Relaxed surfaces of Li2CdSiSe4 (Pmn21)

Miller indices refer to the conventional cell with roughly a = 8.0 Å, b = 7.1 Å, c = 6.6 Å. A slab's termination, or an adsorbate's site, needn't be the most stable one. Unless it was free, the lattice is the bulk crystal's, which may come from another functional.

A (010) slab (4 Cd, 8 Li, 16 Se and 4 Si atoms), relaxed in r2SCAN+rVV10:
32
Lattice="6.6562 0 0 0 8.0084 0 0 0 26.2181" pbc="T T F"
Se 4.043 1.829 7.055
Se 4.043 6.18 7.055
Li 6.469 1.988 7.569
Li 6.469 6.02 7.569
Se 1.081 0 8.193
Si 3.381 0 8.234
Cd 3.437 4.004 8.486
Se 0.735 4.004 8.673
Se 4.047 0 10.419
Cd 0.046 0 10.621
Si 0.029 4.004 10.834
Se 4.414 4.004 10.941
Li 3.348 1.946 11.842
Li 3.348 6.062 11.842
Se 0.827 2.188 11.955
Se 0.827 5.821 11.955
Se 4.155 1.817 14.263
Se 4.155 6.192 14.263
Li 0.02 2.058 14.376
Li 0.02 5.95 14.376
Se 1.086 0 15.277
Si 3.357 0 15.384
Cd 3.374 4.004 15.598
Se 0.719 4.004 15.799
Se 4.063 0 17.545
Cd 0.109 0 17.733
Si 0.053 4.004 17.984
Se 4.409 4.004 18.025
Li 3.141 2.016 18.649
Li 3.141 5.992 18.649
Se 0.715 2.176 19.163
Se 0.715 5.833 19.163

A (120) slab (8 Cd, 16 Li, 32 Se and 8 Si atoms), relaxed in r2SCAN+rVV10:
64
Lattice="6.6562 0 0 0 17.5213 0 0 0 28.3998" pbc="T T F"
Se 4.077 0.506 7.13
Li 6.486 1.112 7.549
Se 0.692 3.433 7.534
Cd 3.104 2.69 8.139
Se 4.029 14.715 8.656
Se 1.071 16.921 8.84
Si 3.371 16.853 8.951
Li 6.466 14.845 9.147
Si 0.077 4.24 9.58
Se 4.417 4.316 9.668
Se 0.75 6.333 9.838
Li 3.213 6.496 9.934
Se 4.047 10.843 10.365
Li 6.486 11.146 10.795
Se 4.03 0.353 10.892
Cd 3.416 13.368 10.878
Se 0.72 13.46 10.986
Cd 0.051 0.385 11.086
Se 0.831 2.916 11.317
Li 3.382 2.8 11.432
Li 0.084 7.285 12.05
Se 4.208 7.606 11.966
Se 1.101 9.569 12.163
Si 3.379 9.719 12.22
Si 0.028 14.356 12.957
Li 3.36 16.698 13.024
Se 4.414 14.442 13.067
Se 0.835 16.475 13.206
Li 0.051 3.773 13.602
Se 4.166 3.602 13.698
Cd 3.381 6.168 14.041
Se 0.727 6.121 14.206
Se 4.055 10.62 14.194
Cd 0.053 10.573 14.358
Se 0.838 13.139 14.702
Li 3.379 12.968 14.798
Se 4.163 0.266 15.193
Se 1.086 2.299 15.333
Li 0.032 0.043 15.376
Si 3.357 2.384 15.443
Si 0.05 7.022 16.18
Se 4.429 7.172 16.237
Se 0.88 9.135 16.434
Li 3.412 9.456 16.35
Li 0.053 13.941 16.968
Se 4.159 13.825 17.083
Cd 3.379 16.356 17.314
Se 4.049 3.281 17.414
Cd 0.088 3.373 17.522
Se 0.702 16.388 17.508
Li 3.158 5.595 17.605
Se 0.719 5.898 18.035
Li 6.541 10.244 18.466
Se 4.078 10.408 18.562
Se 1.089 12.425 18.732
Si 3.405 12.501 18.819
Li 3.138 1.896 19.253
Si 0.043 17.409 19.448
Se 4.399 17.341 19.56
Se 0.701 2.026 19.744
Cd 6.432 14.051 20.261
Se 4.02 13.308 20.866
Li 3.158 15.629 20.85
Se 0.749 16.235 21.269

A (110) slab (4 Cd, 8 Li, 16 Se and 4 Si atoms), relaxed in r2SCAN+rVV10:
32
Lattice="6.6562 0 0 0 10.7048 0 0 0 23.8907" pbc="T T F"
Se 0.683 2.503 7.103
Se 4.089 10.344 7.595
Li 6.523 0.265 7.812
Cd 3.101 2.023 7.91
Se 0.747 5.981 8.381
Li 3.205 6.151 8.461
Si 0.082 3.91 8.798
Se 4.424 4.016 8.884
Se 1.089 9.719 9.573
Si 3.371 9.827 9.691
Se 4.188 7.758 10.138
Li 0.079 7.511 10.232
Se 0.854 3.165 10.841
Li 3.408 3.163 11.058
Se 4.022 0.668 11.231
Cd 0.032 0.675 11.332
Cd 3.36 7.034 12.559
Se 0.694 7.042 12.66
Li 0.08 4.546 12.832
Se 4.182 4.544 13.049
Li 3.407 0.198 13.659
Se 0.86 10.656 13.753
Si 0.043 8.587 14.199
Se 4.417 8.695 14.318
Se 1.096 3.693 15.007
Si 3.41 3.799 15.093
Li 6.533 1.558 15.43
Se 4.075 1.728 15.509
Cd 6.429 5.686 15.981
Li 3.195 7.444 16.078
Se 0.761 8.07 16.295
Se 4.011 5.206 16.788

A (230) slab (12 Cd, 24 Li, 48 Se and 12 Si atoms), relaxed in r2SCAN+rVV10 with the first 48 atoms held:
96
Lattice="6.6562 0 0 0 27.9114 0 0 0 28.6102" pbc="T T F"
Li 6.643 7.57 11.305
Si 6.655 14.589 11.3
Se 0.795 16.726 11.341
Se 4.124 21.378 11.342
Li 6.643 21.592 11.266
Se 4.383 14.661 11.421
Cd 3.335 23.941 11.381
Se 0.675 23.996 11.475
Se 4.003 10.978 13.059
Se 1.055 20.313 13.113
Cd 0.007 11.033 13.153
Se 0.795 13.595 13.192
Se 4.124 18.248 13.193
Si 3.327 20.385 13.234
Li 3.315 27.404 13.229
Li 6.643 4.189 13.304
Li 3.315 13.382 13.268
Li 6.643 18.079 13.343
Si 6.655 25.098 13.338
Se 4.124 3.976 13.38
Cd 3.335 6.539 13.419
Se 0.795 27.235 13.379
Se 0.675 6.594 13.513
Se 4.383 25.17 13.459
Se 4.003 21.487 15.098
Se 4.124 0.846 15.231
Se 1.055 2.911 15.151
Cd 0.007 21.542 15.191
Se 0.795 24.105 15.23
Si 3.327 2.982 15.272
Li 3.315 10.002 15.267
Li 6.643 14.698 15.343
Li 3.315 23.891 15.306
Li 6.643 0.677 15.382
Si 6.655 7.696 15.376
Se 0.795 9.832 15.417
Se 4.124 14.485 15.418
Se 4.383 7.767 15.497
Cd 3.335 17.048 15.458
Se 0.675 17.103 15.551
Se 4.003 4.084 17.136
Cd 0.007 4.139 17.229
Se 1.055 13.42 17.189
Li 3.315 6.489 17.344
Se 0.795 6.702 17.268
Se 4.124 11.355 17.269
Si 3.327 13.491 17.31
Li 3.315 20.511 17.305
Se 4.022 0.218 7.178
Se 0.62 3.173 7.271
Li 6.425 0.867 7.528
Cd 3.029 2.488 7.946
Se 3.971 24.995 9.024
Se 1.019 27.226 8.998
Si 3.318 27.155 9.113
Si 0.003 4.195 9.22
Se 0.653 6.311 9.229
Se 4.051 10.729 9.24
Se 4.341 4.25 9.314
Li 3.111 6.424 9.274
Se 0.61 13.613 9.325
Li 6.48 11.281 9.535
Li 6.393 25.219 9.54
Cd 3.035 13.001 9.964
Se 3.977 0.437 10.952
Cd 0 0.539 11.126
Se 0.766 3.082 11.097
Se 1.058 9.803 11.073
Li 3.315 2.925 11.225
Se 4.129 7.706 11.183
Si 3.339 9.83 11.209
Li 3.227 16.871 11.31
Li 6.555 11.209 17.3
Si 0.011 18.25 17.401
Se 0.801 20.374 17.428
Li 6.643 25.155 17.385
Se 4.386 18.277 17.538
Se 4.094 24.999 17.513
Cd 3.328 27.541 17.484
Se 0.649 27.643 17.658
Cd 6.363 15.08 18.646
Li 3.065 2.862 19.07
Li 3.152 16.799 19.075
Se 3.938 14.467 19.285
Li 6.439 21.657 19.337
Se 1.013 23.83 19.296
Se 0.723 17.351 19.371
Se 3.981 21.77 19.381
Si 3.331 23.885 19.39
Si 6.646 0.925 19.497
Se 4.347 0.854 19.613
Se 0.643 3.085 19.586
Cd 6.358 25.592 20.665
Li 3.097 27.214 21.082
Se 3.948 24.907 21.339
Se 0.694 27.863 21.432

A (100) slab (4 Cd, 8 Li, 16 Se and 4 Si atoms), relaxed in r2SCAN+rVV10:
32
Lattice="6.6562 0 0 0 7.1035 0 0 0 30.4735" pbc="T T F"
Li 6.354 4.996 7.242
Se 4.001 4.48 7.379
Se 4.025 0.875 8.894
Se 1.101 5.681 9.123
Si 3.439 5.767 9.072
Cd 6.403 0.669 9.856
Li 3.456 2.307 10.93
Se 4.156 4.784 11.038
Li 0.032 4.71 11.207
Se 0.92 2.335 11.485
Se 4.431 1.441 13.14
Cd 3.36 6.128 13.168
Se 0.689 6.172 13.231
Si 0.043 1.246 13.299
Se 0.812 2.341 15.128
Li 3.355 2.323 15.233
Li 0.026 4.781 15.241
Se 4.14 4.763 15.345
Se 4.017 0.932 17.243
Si 3.371 5.857 17.174
Cd 0.031 0.975 17.305
Se 1.103 5.663 17.333
Se 4.248 4.768 18.988
Li 3.36 2.393 19.266
Se 0.828 2.319 19.435
Li 0.128 4.797 19.543
Cd 3.075 6.434 20.618
Si 0.111 1.336 21.401
Se 4.429 1.422 21.351
Se 0.697 6.228 21.58
Se 0.673 2.623 23.094
Li 3.026 2.108 23.232

A (010) slab (6 Cd, 12 Li, 24 Se and 6 Si atoms), relaxed in r2SCAN+rVV10 with the first 16 atoms held:
48
Lattice="6.6562 0 0 0 8.0084 0 0 0 33.3216" pbc="T T F"
Se 4.124 1.818 14.294
Li 6.643 2.04 14.337
Li 6.643 5.968 14.337
Se 4.124 6.19 14.294
Se 1.055 0 15.276
Si 3.327 0 15.416
Cd 3.335 4.004 15.632
Se 0.675 4.004 15.74
Se 4.003 0 17.581
Cd 0.007 0 17.69
Si 6.655 4.004 17.905
Se 4.383 4.004 18.046
Li 3.315 1.964 18.985
Se 0.795 2.186 19.028
Se 0.795 5.823 19.028
Li 3.315 6.045 18.985
Se 4.019 1.83 7.059
Se 4.019 6.178 7.059
Li 6.449 1.99 7.551
Li 6.449 6.019 7.551
Se 1.057 0 8.182
Si 3.356 0 8.235
Cd 3.413 4.004 8.494
Se 0.71 4.004 8.663
Se 4.023 0 10.421
Cd 0.024 0 10.608
Si 0.011 4.004 10.825
Se 4.397 4.004 10.946
Li 3.34 1.944 11.862
Se 0.816 2.186 11.94
Se 0.816 5.822 11.94
Li 3.34 6.065 11.862
Se 4.144 1.818 21.382
Se 4.144 6.19 21.382
Li 0.012 2.06 21.459
Li 0.012 5.948 21.459
Se 1.069 0 22.376
Si 3.339 0 22.496
Cd 3.352 4.004 22.714
Se 0.695 4.004 22.901
Se 4.039 0 24.659
Cd 0.085 0 24.828
Si 0.028 4.004 25.086
Se 4.385 4.004 25.14
Li 3.121 2.015 25.77
Li 3.121 5.994 25.77
Se 0.691 2.174 26.262
Se 0.691 5.834 26.262
